Relaxed structures from a DFT study of interstitial Cl in Ge4Se3S (P-1)

They can include metastable forms and reference structures, such as a clean host or a free molecule. Learned potentials proposed many of the starting structures, and made any amorphous part.

A periodic cell (ClGe32S8Se24, charge -1), relaxed in r2SCAN+rVV10:
65
Lattice="-11.7588 0.0165 -0.0215 3.5389 -2.9523 -10.8487 -3.7098 -11.5476 0.0072" pbc="T T T"
Cl -8.906 -10.931 -9.933
Ge -11.745 -13.237 -9.555
Ge -1.122 -7.677 -9.595
Ge -7.106 -7.635 -9.594
Ge -5.756 -13.552 -9.519
Ge -4.433 -4.931 -9.455
Ge -3.335 -10.705 -9.407
Se -9.622 -7.599 -9.37
Ge 1.426 -4.77 -9.429
Se -5.844 -11.03 -9.273
Se -3.611 -8.133 -9.313
Se -1.125 -5.135 -9.262
Se -8.253 -13.985 -9.248
Se -2.472 -13.693 -9.214
Se -0.372 -10.779 -9.174
Se -6.977 -5.13 -9.227
Ge -9.906 -9.963 -8.15
Se -6.593 -8.119 -7.103
S -4.023 -5.298 -7.092
S -9.977 -4.931 -7.071
Se -7.49 -2.147 -7.068
S -3.103 -10.909 -6.976
Se -0.755 -7.898 -7.05
Se -1.683 -2.278 -7.007
Ge -6.22 -10.668 -6.787
Ge -4.051 -7.713 -6.836
Ge -9.971 -7.401 -6.802
Ge -1.644 -4.862 -6.764
Ge -7.568 -4.667 -6.756
Ge -4.914 -2.132 -6.757
Ge -2.895 -13.34 -6.705
S -8.484 -11.332 -6.667
Ge -0.757 -10.448 -6.643
Ge -10.149 -9.782 -4.179
Ge -4.351 -9.801 -4.216
Ge -7.881 -6.967 -4.177
Ge -2.023 -6.942 -4.232
Ge -5.421 -3.989 -4.155
Ge -11.29 -3.946 -4.216
Ge -8.945 -1.16 -4.178
Ge -3.091 -1.2 -4.11
Se -11.253 -6.498 -3.981
S -1.949 -9.376 -3.931
Se -5.377 -6.542 -3.882
S -8.902 -3.572 -3.856
Se -10.147 -12.312 -3.804
Se -4.27 -12.33 -3.822
S -7.793 -9.363 -3.76
S -3.031 -3.62 -3.821
Se -4.832 -9.396 -1.68
Se -10.763 -9.335 -1.729
Se -8.322 -6.458 -1.704
Se -2.426 -6.52 -1.711
Se -11.818 -3.602 -1.711
Se -5.957 -3.599 -1.651
Se -9.385 -0.702 -1.685
Ge -13.296 -9.69 -1.559
Se -3.516 -0.706 -1.613
Ge -2.581 -4.001 -1.456
Ge -8.476 -3.93 -1.467
Ge -7.344 -9.717 -1.39
Ge -4.921 -6.878 -1.384
Ge -10.838 -6.79 -1.449
Ge -6.022 -1.07 -1.309
Ge -0.116 -1.092 -1.328

A periodic cell (ClGe32S8Se24, charge +1), relaxed in r2SCAN+rVV10:
65
Lattice="-11.7588 0.0165 -0.0215 3.5389 -2.9523 -10.8487 -3.7098 -11.5476 0.0072" pbc="T T T"
Cl -8.813 -11.101 -10.223
Ge -11.697 -13.369 -9.558
Ge -1.073 -7.679 -9.587
Ge -5.78 -13.557 -9.519
Ge -6.966 -7.73 -9.542
Ge -3.344 -10.663 -9.351
Ge -4.44 -4.947 -9.41
Ge 1.402 -4.796 -9.391
Se -5.824 -10.999 -9.265
Se -3.563 -8.119 -9.283
Se -1.122 -5.142 -9.254
Se -8.264 -13.998 -9.196
Se -2.43 -13.799 -9.226
Se -6.993 -5.212 -9.228
Se -9.527 -7.852 -9.091
Se -0.292 -10.85 -9.036
Ge -9.846 -10.129 -8.626
Se -6.48 -8.071 -7.06
S -4.018 -5.263 -7.055
Se -7.541 -2.213 -7.066
Se -0.729 -7.92 -7.014
S -9.969 -4.972 -7.013
Se -1.678 -2.292 -7.029
S -3.133 -10.935 -6.945
S -8.789 -10.978 -6.838
Ge -6.307 -10.575 -6.791
Ge -3.943 -7.667 -6.772
Ge -1.636 -4.843 -6.75
Ge -7.545 -4.744 -6.737
Ge -5.045 -1.935 -6.741
Ge 0.801 -1.828 -6.688
Ge -10.029 -7.316 -6.394
Ge -0.857 -10.405 -6.326
Ge -2.061 -6.905 -4.273
Ge -10.173 -9.759 -4.188
Ge -4.418 -9.795 -4.194
Ge -7.858 -6.957 -4.171
Ge -5.412 -3.966 -4.175
Ge 0.471 -3.914 -4.177
Ge -8.938 -1.182 -4.181
Ge -3.113 -1.157 -4.133
S -1.992 -9.369 -4.022
Se -11.273 -6.461 -4.01
Se -5.363 -6.515 -3.903
S -8.888 -3.588 -3.87
Se -10.147 -12.289 -3.85
Se -4.299 -12.314 -3.829
S -7.805 -9.359 -3.806
S -3.037 -3.572 -3.84
Se -10.755 -9.343 -1.781
Se -2.435 -6.49 -1.752
Ge -13.312 -9.733 -1.664
Se -4.835 -9.373 -1.681
Se -8.283 -6.46 -1.713
Se -11.823 -3.599 -1.689
Se -5.942 -3.589 -1.683
Se -9.381 -0.72 -1.709
Se -3.515 -0.697 -1.638
Ge -10.783 -6.785 -1.502
Ge -2.589 -3.968 -1.487
Ge -8.458 -3.92 -1.491
Ge -7.355 -9.708 -1.426
Ge -4.923 -6.843 -1.408
Ge -6.019 -1.056 -1.342
Ge -0.121 -1.095 -1.337

A periodic cell (ClGe32S8Se24, atomic moments summing to 0.7 μB), relaxed in r2SCAN+rVV10:
65
Lattice="-11.7588 0.0165 -0.0215 3.5389 -2.9523 -10.8487 -3.7098 -11.5476 0.0072" pbc="T T T"
Cl -8.885 -10.988 -10.062
Ge -11.727 -13.302 -9.563
Ge -7.042 -7.66 -9.582
Ge -1.105 -7.68 -9.602
Ge -5.764 -13.548 -9.526
Ge -3.342 -10.682 -9.36
Ge -4.437 -4.925 -9.432
Ge 1.406 -4.79 -9.393
Se -5.84 -11.013 -9.268
Se -3.589 -8.13 -9.292
Se -9.574 -7.681 -9.254
Se -1.128 -5.144 -9.255
Se -8.252 -13.981 -9.225
Se -2.451 -13.763 -9.219
Se -6.982 -5.152 -9.223
Se -0.373 -10.828 -9.127
Ge -9.909 -10.009 -8.371
Se -6.544 -8.09 -7.086
S -4.028 -5.273 -7.072
Se -7.502 -2.166 -7.066
S -3.12 -10.928 -6.952
Se -0.737 -7.919 -7.045
S -9.979 -4.94 -7.03
Se -1.681 -2.282 -7.022
Ge -6.258 -10.613 -6.785
Ge -4.011 -7.684 -6.795
Ge -1.65 -4.848 -6.751
Ge -2.903 -13.366 -6.688
S -8.6 -11.171 -6.73
Ge -7.551 -4.689 -6.741
Ge -4.959 -2.03 -6.748
Ge -9.994 -7.342 -6.624
Ge -0.795 -10.451 -6.531
Ge -2.031 -6.939 -4.258
Ge -10.143 -9.785 -4.187
Ge -4.373 -9.798 -4.197
Ge -7.871 -6.968 -4.173
Ge -5.419 -3.983 -4.166
Ge -11.289 -3.931 -4.201
Ge -8.942 -1.174 -4.178
Ge -3.104 -1.178 -4.121
S -1.959 -9.38 -3.972
Se -11.253 -6.491 -4.008
Se -5.37 -6.535 -3.897
S -8.897 -3.583 -3.859
Se -10.147 -12.314 -3.821
Se -4.288 -12.324 -3.824
S -7.783 -9.366 -3.778
S -3.038 -3.595 -3.832
Se -10.759 -9.343 -1.751
Se -4.833 -9.385 -1.675
Se -8.302 -6.467 -1.706
Se -2.428 -6.505 -1.74
Se -11.823 -3.604 -1.696
Se -5.95 -3.599 -1.665
Se -9.384 -0.715 -1.696
Ge -13.298 -9.711 -1.605
Se -3.513 -0.708 -1.625
Ge -10.814 -6.798 -1.485
Ge -2.588 -3.989 -1.474
Ge -8.466 -3.937 -1.476
Ge -7.35 -9.717 -1.403
Ge -4.918 -6.86 -1.402
Ge -6.02 -1.068 -1.323
Ge -0.118 -1.095 -1.332

A periodic cell (ClGe32S8Se24, charge +1), relaxed in r2SCAN+rVV10:
65
Lattice="-11.7588 0.0165 -0.0215 3.5389 -2.9523 -10.8487 -3.7098 -11.5476 0.0072" pbc="T T T"
Ge -3.678 -10.414 -9.885
Ge -1.22 -7.416 -9.86
Ge -5.858 -13.425 -9.559
Ge -11.69 -13.608 -9.459
Se -0.009 -11.006 -9.462
Ge -6.911 -7.745 -9.505
Ge -9.165 -10.637 -9.381
Ge -4.485 -4.832 -9.444
Ge 1.379 -4.84 -9.405
Se -6.079 -10.873 -9.284
Se -3.662 -7.934 -9.279
Se -2.412 -13.869 -9.158
Se -8.326 -13.85 -9.185
Se -9.42 -8.129 -9.241
Se -7.007 -5.221 -9.245
Se -1.183 -4.981 -9.234
Ge -1.085 -10.115 -7.568
S -3.169 -10.845 -7.302
Se -0.716 -7.827 -7.211
S -9.894 -5.252 -7.062
S -8.743 -11.007 -7.027
Se -6.528 -8.025 -6.981
S -4.058 -5.128 -7.039
Se -7.519 -2.389 -6.999
Se -1.683 -2.162 -7.018
Ge -9.869 -7.653 -6.761
Ge -7.478 -4.907 -6.767
Ge -2.886 -13.255 -6.685
Ge -6.386 -10.59 -6.744
Ge -4.014 -7.544 -6.673
Ge -1.678 -4.71 -6.706
Ge -5 -1.891 -6.7
Cl -11.756 -11.005 -6.01
Ge -4.337 -9.722 -4.082
Ge -7.847 -7.017 -4.133
Ge -2.036 -6.947 -4.092
Ge -11.256 -3.997 -4.102
Ge -5.416 -3.956 -4.132
Ge -3.104 -1.129 -4.117
Ge -10.139 -9.698 -3.952
Ge -9.015 -1.277 -3.951
Se -5.359 -6.519 -3.851
Se -4.283 -12.267 -3.82
Se -11.273 -6.531 -3.828
S -3.042 -3.563 -3.809
Se -10.165 -12.296 -3.698
S -7.725 -9.396 -3.697
S -1.96 -9.336 -3.737
S -8.881 -3.689 -3.664
Se -4.812 -9.38 -1.604
Se -8.335 -6.518 -1.588
Se -2.454 -6.435 -1.625
Se -11.853 -3.57 -1.642
Se -5.942 -3.604 -1.588
Se -3.488 -0.72 -1.595
Se -10.754 -9.366 -1.5
Se -9.43 -0.688 -1.499
Ge -13.29 -9.689 -1.389
Ge -4.937 -6.85 -1.353
Ge -2.605 -3.907 -1.44
Ge -7.307 -9.746 -1.344
Ge -10.86 -6.842 -1.307
Ge -8.462 -3.989 -1.301
Ge -0.175 -1.062 -1.309
Ge -5.997 -1.065 -1.249

A periodic cell (ClGe32S8Se24, atomic moments summing to 0.7 μB), relaxed in r2SCAN+rVV10:
65
Lattice="-11.7588 0.0165 -0.0215 3.5389 -2.9523 -10.8487 -3.7098 -11.5476 0.0072" pbc="T T T"
Ge -3.64 -10.441 -9.668
Ge -1.177 -7.424 -9.612
Ge -11.653 -13.661 -9.468
Ge -5.872 -13.408 -9.549
Se 0.14 -11.147 -9.527
Ge -6.964 -7.746 -9.458
Ge -9.14 -10.638 -9.374
Ge -4.494 -4.832 -9.427
Ge 1.37 -4.765 -9.39
Se -6.084 -10.859 -9.289
Se -8.345 -13.839 -9.198
Se -2.408 -13.798 -9.16
Se -9.469 -8.12 -9.172
Se -3.663 -7.918 -9.224
Se -7.011 -5.223 -9.222
Se -1.197 -4.929 -9.238
Ge -1.189 -9.976 -7.761
S -3.3 -10.841 -7.182
S -8.75 -11.009 -7.017
Se -6.537 -8.027 -6.951
Se -0.732 -7.631 -7.01
S -9.887 -5.155 -7.043
S -4.065 -5.12 -7.029
Se -7.52 -2.35 -6.99
Se -1.724 -2.129 -7.017
Ge -2.937 -13.191 -6.668
Ge -6.376 -10.602 -6.748
Ge -9.935 -7.546 -6.683
Ge -4.033 -7.538 -6.657
Ge -7.476 -4.855 -6.741
Ge -1.674 -4.703 -6.73
Ge -5.001 -1.875 -6.701
Cl -11.846 -10.895 -6.137
Ge -4.357 -9.709 -4.09
Ge -7.854 -6.988 -4.101
Ge -2.04 -6.921 -4.087
Ge -11.263 -3.984 -4.101
Ge -5.434 -3.953 -4.085
Ge -3.111 -1.127 -4.111
Ge -10.149 -9.692 -4.011
Ge -9.005 -1.249 -4.019
Se -10.169 -12.285 -3.753
Se -4.293 -12.262 -3.817
Se -11.267 -6.51 -3.801
Se -5.364 -6.507 -3.792
S -3.054 -3.55 -3.776
S -7.744 -9.377 -3.694
S -1.981 -9.312 -3.744
S -8.883 -3.662 -3.688
Se -4.818 -9.383 -1.612
Se -8.324 -6.501 -1.572
Se -2.438 -6.425 -1.608
Se -11.844 -3.562 -1.633
Se -5.938 -3.599 -1.567
Se -3.515 -0.703 -1.598
Se -10.759 -9.362 -1.541
Se -9.429 -0.676 -1.545
Ge -13.294 -9.678 -1.403
Ge -2.599 -3.899 -1.406
Ge -7.319 -9.727 -1.332
Ge -4.911 -6.861 -1.277
Ge -10.842 -6.84 -1.277
Ge -8.461 -3.973 -1.32
Ge -6.027 -1.058 -1.289
Ge -0.165 -1.054 -1.303

A periodic cell (ClGe32S8Se24, atomic moments summing to 0.6 μB), relaxed in r2SCAN+rVV10:
65
Lattice="-11.7588 0.0165 -0.0215 3.5389 -2.9523 -10.8487 -3.7098 -11.5476 0.0072" pbc="T T T"
Ge -11.727 -13.464 -9.561
Ge -5.95 -13.397 -9.572
Ge -6.983 -7.649 -9.552
Ge -1.102 -7.634 -9.598
Ge -9.283 -10.56 -9.499
Ge -3.443 -10.571 -9.497
Ge 1.354 -4.809 -9.509
Ge -4.594 -4.732 -9.484
Se -2.49 -13.827 -9.359
Se -0.045 -10.922 -9.4
Se -9.472 -8.028 -9.282
Se -3.6 -8.029 -9.278
Se -1.19 -5.103 -9.303
Se -8.44 -13.748 -9.22
Se -5.975 -10.881 -9.25
Se -7.091 -5.132 -9.224
S -2.953 -10.949 -7.172
S -8.893 -10.901 -7.099
Se -6.543 -7.972 -7.051
Se -0.676 -7.947 -7.109
S -9.99 -5.119 -7.127
S -4.111 -5.126 -7.111
Se -7.642 -2.194 -7.056
Se -1.779 -2.187 -7.103
Ge -2.931 -13.404 -6.876
Ge -0.533 -10.515 -6.926
Ge -6.507 -10.522 -6.752
Ge -9.934 -7.524 -6.784
Ge -4.029 -7.539 -6.756
Ge -1.737 -4.713 -6.791
Ge -8.836 -13.322 -6.734
Ge -7.604 -4.731 -6.749
Cl -13.179 -12.117 -4.649
Ge -10.233 -9.831 -4.223
Ge -4.473 -9.647 -4.164
Ge -7.929 -6.951 -4.166
Ge -5.435 -3.953 -4.195
Ge -11.257 -3.947 -4.204
Ge -6.929 -12.618 -4.105
Ge -2.117 -6.803 -4.148
Se -4.433 -12.197 -3.886
Se -11.325 -6.474 -3.89
Se -5.405 -6.505 -3.894
S -3.069 -3.507 -3.869
Se -9.887 -12.339 -3.807
S -7.867 -9.388 -3.841
S -2.099 -9.177 -3.825
S -8.854 -3.865 -3.777
Ge -8.392 -1.641 -3.075
Se -10.845 -9.379 -1.731
Se -4.936 -9.311 -1.68
Se -2.491 -6.355 -1.662
Se -11.843 -3.492 -1.727
Se -8.305 -6.643 -1.631
Se -5.886 -3.678 -1.647
Se -3.452 -0.706 -1.584
Ge -13.385 -9.448 -1.505
Ge -2.607 -3.834 -1.496
Ge -7.436 -9.699 -1.435
Ge -10.847 -6.874 -1.392
Ge -4.99 -6.775 -1.363
Ge -0.375 -0.999 -1.41
Ge -8.384 -4.153 -1.303
Se -9.678 -0.434 -1.299
Ge -5.884 -1.157 -1.166

A periodic cell (ClGe72S18Se54, charge +1), relaxed in r2SCAN+rVV10:
145
Lattice="7.2487 8.5952 -10.8559 7.1351 8.7137 10.8612 10.3895 -8.62 10.8881" pbc="T T T"
S 5.506 6.406 -7.101
Se 7.873 9.29 -6.996
Ge 7.886 6.72 -6.761
Ge 7.593 4.631 -4.166
Ge 13.431 4.646 -4.094
Ge 10.059 7.598 -4.134
Ge 12.346 10.406 -4.096
Se 10.113 5.052 -3.864
S 12.427 7.983 -3.783
Se 4.665 2.2 -1.809
Ge 2.101 1.836 -1.692
Se 7.148 5.074 -1.695
Se 9.491 7.95 -1.662
Se 10.568 2.175 -1.633
Ge 4.617 4.774 -1.584
Se 12.997 5.072 -1.606
Se 11.899 10.857 -1.619
Ge 8.029 1.854 -1.453
Ge 6.975 7.601 -1.459
Ge 13.942 1.862 -1.413
Ge 10.479 4.714 -1.352
Ge 12.853 7.613 -1.413
Ge 11.766 13.396 -1.408
Ge 9.396 10.48 -1.324
Cl 3.101 3.434 0.639
Ge 10.834 6.83 1.332
Ge 15.637 12.611 1.332
Ge 6.131 0.996 1.394
Ge 11.945 1.05 1.35
Ge 17.858 1.097 1.424
Ge 16.691 6.844 1.399
Ge 13.265 9.705 1.411
Ge 8.55 3.885 1.459
Ge 14.321 3.95 1.497
Se 3.632 0.541 1.647
Se 9.442 0.674 1.631
Se 8.326 6.434 1.605
Se 14.18 6.481 1.639
Se 10.74 9.364 1.626
Se 13.131 12.244 1.601
Se 15.585 15.145 1.619
Se 15.352 0.719 1.658
Se 6.074 3.545 1.698
Se 11.824 3.583 1.657
Se 16.619 9.38 1.662
Se 17.507 3.645 1.958
S 10.023 -2.236 3.783
Se 12.346 0.694 3.848
S 8.957 3.533 3.818
Se 11.23 6.491 3.837
S 7.824 9.321 3.766
S 13.696 9.351 3.789
Se 16.04 12.281 3.842
S 4.158 -2.247 3.853
Se 6.506 0.681 3.88
S 14.626 3.59 3.903
Se 5.385 6.471 3.857
Se 16.999 6.604 3.959
Ge 12.404 -1.863 4.115
Ge 3.134 0.962 4.107
Ge 9.029 1.102 4.13
S 3.095 3.515 4.061
Ge 5.572 3.956 4.149
Ge 7.922 6.901 4.093
Ge 13.742 6.93 4.13
Ge 10.206 9.727 4.115
Ge 16.069 9.728 4.145
Ge 12.679 12.684 4.095
Ge 6.553 -1.873 4.151
Ge 14.837 1.138 4.157
Ge 11.332 3.942 4.158
Ge 18.569 12.643 4.16
Ge 19.473 7.138 4.515
Ge 16.892 4.09 4.551
Ge 12.396 10.528 6.627
Ge 12.037 -3.944 6.66
Ge 8.655 -1.002 6.731
Ge 14.534 -0.971 6.718
Ge 7.578 4.742 6.716
Ge 13.383 4.759 6.741
Ge 9.9 7.532 6.689
Ge 15.716 7.61 6.733
Ge 18.242 10.588 6.745
Se 14.585 -3.533 6.832
Ge 10.96 1.798 6.754
Ge 16.849 1.801 6.797
Ge 19.327 4.751 6.793
Ge 21.645 7.561 6.794
Se 8.708 -3.556 6.994
S 11.038 -0.63 7.05
Se 7.615 2.202 7.02
Se 13.483 2.207 7.038
S 9.957 5.107 7.039
Se 12.422 7.975 6.984
Se 18.259 8.015 7.032
S 14.774 10.916 7.031
S 16.92 -0.618 7.066
Se 19.366 2.21 7.069
S 21.701 5.141 7.114
S 15.785 5.159 7.056
S 20.626 10.933 7.089
Se 9.226 -6.427 9.213
Se 11.63 -3.545 9.172
Se 8.13 -0.66 9.222
Se 13.997 -0.685 9.221
Se 10.537 2.241 9.24
Se 7.036 5.128 9.191
Se 12.901 5.122 9.222
Se 9.461 8 9.154
Se 15.324 8.019 9.225
Se 16.393 2.247 9.268
Se 18.775 5.115 9.251
Se 21.209 8.024 9.264
Ge 11.467 -1.022 9.398
Ge 10.373 4.782 9.42
Ge 16.246 4.783 9.445
Ge 9.132 -3.89 9.474
Ge 8.037 1.877 9.521
Ge 13.884 1.851 9.531
Ge 18.715 7.647 9.548
Ge 6.964 7.661 9.471
Ge 12.807 7.667 9.492
Ge 14.269 3.99 12.198
Ge 20.16 3.979 12.181
Ge 15.329 -1.824 12.262
Ge 17.781 1.051 12.295
Ge 10.899 6.754 12.343
Ge 16.714 6.848 12.288
Ge 22.615 6.873 12.291
Ge 11.893 1.101 12.398
Se 15.24 0.709 12.539
Se 11.763 3.63 12.497
Se 17.649 3.599 12.485
Se 14.184 6.524 12.513
Se 20.079 6.526 12.496
Se 12.748 -1.947 12.697
Ge 12.476 -4.242 13.15
Se 14.694 3.655 14.696
Se 20.55 3.655 14.673
S 12.297 0.881 14.795
Ge 14.728 1.131 15.034
Ge 17.222 4.052 14.964
Ge 16.824 1.932 17.556
S 19.221 2.311 17.72
Se 16.907 -0.623 17.865

A periodic cell (ClGe72S18Se54, charge -1), relaxed in r2SCAN+rVV10:
145
Lattice="7.2487 8.5952 -10.8559 7.1351 8.7137 10.8612 10.3895 -8.62 10.8881" pbc="T T T"
S 5.513 6.425 -7.057
Se 7.916 9.396 -7.009
Ge 7.899 6.838 -6.739
Ge 7.576 4.637 -4.121
Ge 13.42 4.622 -4.093
Ge 10.036 7.587 -4.093
Ge 12.358 10.381 -4.028
Se 10.101 5.029 -3.822
Se 9.02 10.783 -3.77
S 12.426 7.947 -3.74
Se 4.658 2.217 -1.665
Se 10.571 2.157 -1.603
Se 13.005 5.044 -1.596
Se 7.125 5.079 -1.646
Se 9.489 7.935 -1.589
Ge 2.113 1.861 -1.516
Se 11.92 10.837 -1.545
Ge 13.935 1.833 -1.403
Ge 8.042 1.853 -1.407
Ge 4.586 4.776 -1.432
Ge 6.965 7.611 -1.423
Ge 12.854 7.584 -1.382
Ge 11.782 13.391 -1.366
Ge 10.486 4.69 -1.315
Ge 9.402 10.466 -1.27
Cl 3.001 3.593 0.949
Ge 6.14 0.993 1.384
Ge 11.932 1.072 1.37
Ge 17.793 1.195 1.396
Ge 10.818 6.824 1.371
Ge 16.681 6.868 1.375
Ge 15.651 12.638 1.377
Ge 8.578 3.877 1.466
Ge 14.348 3.902 1.494
Ge 13.28 9.704 1.452
Se 6.102 3.526 1.641
Se 17.341 3.687 1.641
Se 8.312 6.434 1.636
Se 14.17 6.464 1.637
Se 16.64 9.407 1.646
Se 3.645 0.574 1.657
Se 9.43 0.679 1.668
Se 15.308 0.692 1.689
Se 11.785 3.59 1.651
Se 10.752 9.36 1.667
Se 13.137 12.252 1.655
Se 15.595 15.169 1.651
S 10.03 -2.234 3.817
Se 5.3 6.416 3.832
S 7.823 9.32 3.804
S 13.719 9.341 3.818
Se 10.177 12.266 3.84
S 4.166 -2.238 3.854
Se 6.499 0.706 3.904
Se 12.334 0.705 3.878
S 8.967 3.532 3.853
S 14.613 3.588 3.887
Se 11.23 6.487 3.873
Se 17.01 6.588 3.899
Se 16.059 12.287 3.878
Ge 12.415 -1.851 4.139
Ge 5.724 3.858 4.139
Ge 11.339 3.931 4.147
Ge 7.825 6.888 4.108
Ge 13.761 6.915 4.128
Ge 19.556 7.04 4.113
Ge 16.107 9.729 4.136
Ge 12.706 12.705 4.148
Ge 6.542 -1.855 4.175
Ge 3.27 0.869 4.15
Ge 9.028 1.121 4.173
Ge 14.832 1.159 4.183
S 3.458 3.222 4.222
Ge 16.996 4.012 4.165
Ge 10.211 9.708 4.152
Ge 12.047 -3.957 6.702
Ge 8.648 -1.004 6.748
Ge 14.546 -0.988 6.725
Ge 9.897 7.553 6.735
Ge 12.353 10.559 6.741
Ge 10.975 1.817 6.763
Ge 16.89 1.796 6.778
Ge 19.403 4.695 6.75
Ge 7.578 4.758 6.761
Ge 13.432 4.781 6.762
Ge 15.766 7.584 6.768
Ge 18.228 10.536 6.762
Se 14.587 -3.543 6.941
Se 8.704 -3.561 7.006
Se 13.503 2.229 7.044
Se 12.417 8.002 7.025
Se 18.296 7.978 7.034
S 11.034 -0.614 7.054
S 16.931 -0.624 7.085
Se 7.646 2.207 7.062
S 9.973 5.133 7.083
S 15.826 5.155 7.078
S 14.742 10.926 7.082
S 20.617 10.912 7.092
S 21.766 5.109 7.154
Se 9.21 -6.43 9.224
Se 11.637 -3.536 9.199
Se 8.129 -0.659 9.247
Se 14 -0.657 9.218
Se 18.807 5.1 9.234
Se 9.464 8.016 9.214
Se 10.567 2.242 9.262
Se 16.42 2.239 9.268
Se 7.055 5.129 9.26
Se 12.926 5.129 9.257
Se 15.331 8.023 9.26
Se 21.223 8.003 9.262
Ge 11.471 -1.001 9.42
Ge 16.284 4.783 9.448
Ge 9.134 -3.891 9.505
Ge 13.908 1.872 9.547
Ge 10.399 4.791 9.459
Ge 18.717 7.628 9.535
Ge 6.962 7.664 9.512
Ge 12.817 7.665 9.532
Ge 8.059 1.876 9.557
Ge 15.197 -1.762 12.228
Ge 14.241 4.016 12.226
Ge 20.165 3.979 12.229
Ge 17.787 1.061 12.33
Ge 10.906 6.791 12.33
Ge 16.724 6.854 12.313
Ge 22.617 6.871 12.329
Se 12.661 -1.757 12.434
Ge 11.941 1.119 12.352
Se 17.65 3.613 12.51
Se 11.741 3.705 12.512
Se 14.201 6.543 12.535
Se 20.087 6.52 12.516
Se 15.266 0.763 12.553
Ge 12.336 -4.115 13.605
S 12.294 0.906 14.737
Se 14.695 3.682 14.732
Ge 14.701 1.146 15.042
Ge 11.353 4.057 15.004
Ge 17.226 4.058 15.001
Ge 14.415 -1.074 17.626
Ge 16.848 1.92 17.584
Se 16.929 -0.635 17.888
S 19.234 2.318 17.853

A periodic cell (ClGe72S18Se54, charge +1), relaxed in r2SCAN+rVV10:
145
Lattice="7.2487 8.5952 -10.8559 7.1351 8.7137 10.8612 10.3895 -8.62 10.8881" pbc="T T T"
S 5.511 6.411 -7.096
Se 7.871 9.31 -6.991
Ge 7.894 6.738 -6.761
Ge 10.384 9.569 -6.726
Ge 7.594 4.625 -4.178
Ge 13.427 4.635 -4.104
Ge 10.052 7.593 -4.129
Ge 12.35 10.397 -4.104
Se 10.115 5.047 -3.866
S 12.426 7.976 -3.783
Se 4.665 2.203 -1.798
Ge 2.105 1.827 -1.682
Se 7.156 5.071 -1.703
Se 9.49 7.949 -1.65
Se 10.564 2.185 -1.62
Ge 4.624 4.773 -1.57
Se 13.007 5.069 -1.611
Se 11.91 10.85 -1.621
Ge 6.972 7.602 -1.461
Ge 8.03 1.862 -1.448
Ge 13.945 1.861 -1.411
Ge 12.853 7.609 -1.409
Ge 11.765 13.393 -1.407
Ge 10.485 4.718 -1.348
Ge 9.399 10.478 -1.324
Cl 3.098 3.43 0.633
Ge 11.941 1.057 1.341
Ge 10.828 6.833 1.327
Ge 15.635 12.609 1.327
Ge 6.127 0.992 1.391
Ge 17.858 1.093 1.417
Ge 16.686 6.849 1.39
Ge 13.263 9.703 1.408
Ge 8.562 3.887 1.466
Ge 14.327 3.946 1.502
Se 9.434 0.68 1.637
Se 11.824 3.589 1.645
Se 8.32 6.441 1.608
Se 14.176 6.482 1.641
Se 10.741 9.362 1.615
Se 13.125 12.248 1.598
Se 15.58 15.143 1.616
Se 3.623 0.545 1.671
Se 15.351 0.718 1.663
Se 6.08 3.541 1.658
Se 16.614 9.382 1.658
Se 17.501 3.648 1.902
S 4.156 -2.25 3.834
S 10.024 -2.232 3.789
Se 12.343 0.706 3.844
S 8.949 3.538 3.839
Se 11.222 6.493 3.84
S 7.824 9.326 3.769
S 13.695 9.349 3.79
Se 10.164 12.274 3.785
Se 16.043 12.281 3.84
Se 6.503 0.687 3.884
S 14.628 3.59 3.912
Se 5.39 6.471 3.856
Se 16.995 6.595 3.956
Ge 6.552 -1.868 4.14
Ge 12.41 -1.852 4.109
Ge 9.028 1.108 4.145
S 3.1 3.521 4.059
Ge 5.582 3.957 4.122
Ge 7.926 6.911 4.099
Ge 13.74 6.932 4.136
Ge 10.21 9.728 4.11
Ge 16.069 9.734 4.149
Ge 12.683 12.692 4.098
Ge 14.836 1.143 4.167
Ge 11.323 3.945 4.159
Ge 18.573 12.643 4.164
Ge 16.906 4.075 4.509
Ge 19.477 7.137 4.514
Ge 12.391 10.524 6.632
Ge 12.039 -3.95 6.655
Ge 8.649 -1.008 6.74
Ge 14.526 -0.976 6.724
Ge 7.573 4.744 6.722
Ge 9.9 7.524 6.682
Ge 15.718 7.607 6.738
Se 14.588 -3.536 6.846
Ge 10.966 1.794 6.752
Ge 16.849 1.794 6.787
Ge 13.385 4.757 6.752
Ge 19.319 4.753 6.803
Ge 21.646 7.558 6.789
Ge 18.233 10.587 6.755
Se 8.708 -3.561 6.995
S 11.036 -0.63 7.048
Se 7.625 2.202 7.023
Se 13.488 2.207 7.038
S 9.958 5.103 7.037
Se 12.421 7.971 6.982
Se 18.261 8.021 7.03
S 14.773 10.914 7.03
S 16.915 -0.622 7.064
Se 19.366 2.209 7.068
S 21.7 5.142 7.112
S 15.787 5.161 7.052
S 20.625 10.927 7.086
Se 9.225 -6.42 9.224
Se 11.637 -3.539 9.167
Se 8.129 -0.662 9.238
Se 13.991 -0.682 9.232
Se 10.549 2.231 9.248
Se 7.035 5.127 9.205
Se 12.899 5.121 9.241
Se 9.474 7.988 9.155
Se 15.324 8.023 9.234
Se 16.401 2.239 9.263
Se 18.768 5.119 9.266
Se 21.217 8.021 9.265
Ge 11.464 -1.012 9.404
Ge 10.374 4.781 9.424
Ge 16.242 4.779 9.441
Ge 9.139 -3.886 9.48
Ge 8.041 1.872 9.529
Ge 13.888 1.851 9.536
Ge 6.972 7.657 9.48
Ge 12.806 7.665 9.497
Ge 18.716 7.648 9.551
Ge 14.269 3.986 12.197
Ge 20.155 3.985 12.178
Ge 15.331 -1.831 12.257
Ge 17.778 1.053 12.293
Ge 10.888 6.764 12.326
Ge 16.715 6.85 12.288
Ge 22.617 6.871 12.292
Ge 11.884 1.107 12.371
Se 15.24 0.7 12.524
Se 11.761 3.632 12.505
Se 17.638 3.605 12.483
Se 14.187 6.519 12.498
Se 20.084 6.529 12.485
Se 12.748 -1.959 12.715
Ge 12.47 -4.252 13.145
Se 14.694 3.656 14.702
S 12.292 0.879 14.771
Ge 14.726 1.131 15.025
Ge 17.223 4.059 14.972
Ge 16.817 1.929 17.565
S 19.216 2.31 17.729
Se 16.912 -0.627 17.868
